Relaxed crystal structures

CsNiVF6 (Imma), relaxed in r2SCAN+U:
{"group": "Imma", "cell": {"a": 7.267, "b": 7.441, "c": 10.337}, "sites": [["Cs", "4e", 0, 0.25, 0.6195], ["Ni", "4c", 0.25, 0.25, 0.25], ["V", "4a", 0, 0, 0], ["F", "4e", 0, 0.25, 0.3235], ["F", "4e", 0, 0.25, 0.9313], ["F", "16j", 0.1886, 0.053, 0.1233]]}

NiZrF6 (Fm-3m), relaxed in r2SCAN+U:
{"group": "Fm-3m", "cell": {"a": 8.011}, "sites": [["Ni", "4a", 0, 0, 0], ["Zr", "4b", 0.5, 0.5, 0.5], ["F", "24e", 0.249, 0, 0]]}

NiZrF6 (R-3), relaxed in r2SCAN+U:
{"group": "R-3", "cell": {"a": 5.335, "c": 13.967}, "sites": [["Ni", "3a", 0, 0, 0], ["Zr", "3b", 0, 0, 0.5], ["F", "18f", 0.2678, 0.331, 0.0832]]}

CsYNiF6 (F-43m), relaxed in r2SCAN+U:
{"group": "F-43m", "cell": {"a": 8.476}, "sites": [["Cs", "4c", 0.25, 0.25, 0.25], ["Ni", "4a", 0, 0, 0], ["Y", "4b", 0.5, 0.5, 0.5], ["F", "24f", 0.2412, 0, 0]]}

Cs2CdNiF6 (Fm-3m), relaxed in r2SCAN+U:
{"group": "Fm-3m", "cell": {"a": 8.641}, "sites": [["Cs", "8c", 0.25, 0.25, 0.25], ["Ni", "4a", 0, 0, 0], ["Cd", "4b", 0.5, 0.5, 0.5], ["F", "24e", 0.2376, 0, 0]]}

Ba2NiF6 (I4/mmm), relaxed in r2SCAN+U:
{"group": "I4/mmm", "cell": {"a": 4.073, "c": 16.157}, "sites": [["Ba", "4e", 0, 0, 0.3499], ["Ni", "2a", 0, 0, 0], ["F", "4c", 0, 0.5, 0], ["F", "4d", 0, 0.5, 0.25], ["F", "4e", 0, 0, 0.1201]]}

Fr2CdNiF6 (Fm-3m), relaxed in r2SCAN+U:
{"group": "Fm-3m", "cell": {"a": 8.737}, "sites": [["Fr", "8c", 0.25, 0.25, 0.25], ["Ni", "4a", 0, 0, 0], ["Cd", "4b", 0.5, 0.5, 0.5], ["F", "24e", 0.2373, 0, 0]]}

CsNiInF6 (F-43m), relaxed in r2SCAN+U:
{"group": "F-43m", "cell": {"a": 8.317}, "sites": [["Cs", "4c", 0.25, 0.25, 0.25], ["Ni", "4a", 0, 0, 0], ["In", "4b", 0.5, 0.5, 0.5], ["F", "24f", 0.2469, 0, 0]]}

Cs4CdNi3F12 (R-3m), relaxed in r2SCAN+U:
{"group": "R-3m", "cell": {"a": 6.208, "c": 29.998}, "sites": [["Cs", "6c", 0, 0, 0.1299], ["Cs", "6c", 0, 0, 0.2858], ["Cd", "3a", 0, 0, 0], ["Ni", "3b", 0, 0, 0.5], ["Ni", "6c", 0, 0, 0.4102], ["F", "18h", 0.1415, 0.8585, 0.4562], ["F", "18h", 0.8409, 0.1591, 0.3749]]}

Fr2CdNiF6 (R-3m), relaxed in r2SCAN+U:
{"group": "R-3m", "cell": {"a": 6.331, "c": 45.817}, "sites": [["Fr", "6c", 0, 0, 0.3094], ["Fr", "6c", 0, 0, 0.4124], ["Fr", "6c", 0, 0, 0.1392], ["Ni", "3a", 0, 0, 0], ["Ni", "6c", 0, 0, 0.0591], ["Cd", "6c", 0, 0, 0.2241], ["Cd", "3b", 0, 0, 0.5], ["F", "18h", 0.1381, 0.8619, 0.029], ["F", "18h", 0.8413, 0.1587, 0.0821], ["F", "18h", 0.4995, 0.5005, 0.1376]]}

Fr2CdNiF6 (P63/mmc), relaxed in r2SCAN+U:
{"group": "P6_3/mmc", "cell": {"a": 6.299, "c": 20.261}, "sites": [["Fr", "2a", 0, 0, 0], ["Fr", "2c", "1/3", "2/3", 0.25], ["Fr", "4f", "1/3", "2/3", 0.6349], ["Ni", "4e", 0, 0, 0.1818], ["Cd", "4f", "1/3", "2/3", 0.0645], ["F", "6g", 0.5, 0, 0], ["F", "6h", 0.8626, 0.7252, 0.25], ["F", "12k", 0.1583, 0.3166, 0.1275]]}
